Relaxed structures from a DFT study of gaseous WOBr4; name: tetrabromooxotungsten

They can include metastable forms and fragments. An ion may have rearranged or come apart. Learned potentials proposed many of the starting structures.

The neutral form of WOBr4 (4 Br, 1 O and 1 W atoms, singlet), relaxed in ωB97X-D3(BJ):
6
pbc="F F F"
W -0.048 -0.049 0.092
O -0.724 -0.76 1.43
Br -1.957 0.52 -1.3
Br 0.333 -1.904 -1.432
Br 2.342 -0.114 0.536
Br 0.054 2.309 0.673

The cation of WOBr4 (4 Br, 1 O and 1 W atoms, charge +1, doublet), relaxed in ωB97X-D3(BJ):
6
pbc="F F F"
W 0.076 0.061 0.248
O -0.646 -0.662 1.544
Br -1.778 0.271 -1.446
Br 0.077 -1.727 -1.528
Br 2.374 -0.309 0.534
Br -0.103 2.365 0.649

The anion of WOBr4 (4 Br, 1 O and 1 W atoms, charge -1, doublet), relaxed in ωB97X-D3(BJ):
6
pbc="F F F"
W -0.009 -0.119 0.106
O -0.102 -1.366 1.212
Br -2.345 0.2 -0.719
Br 0.434 -1.224 -2.09
Br 2.399 0.543 0.06
Br -0.377 1.966 1.431
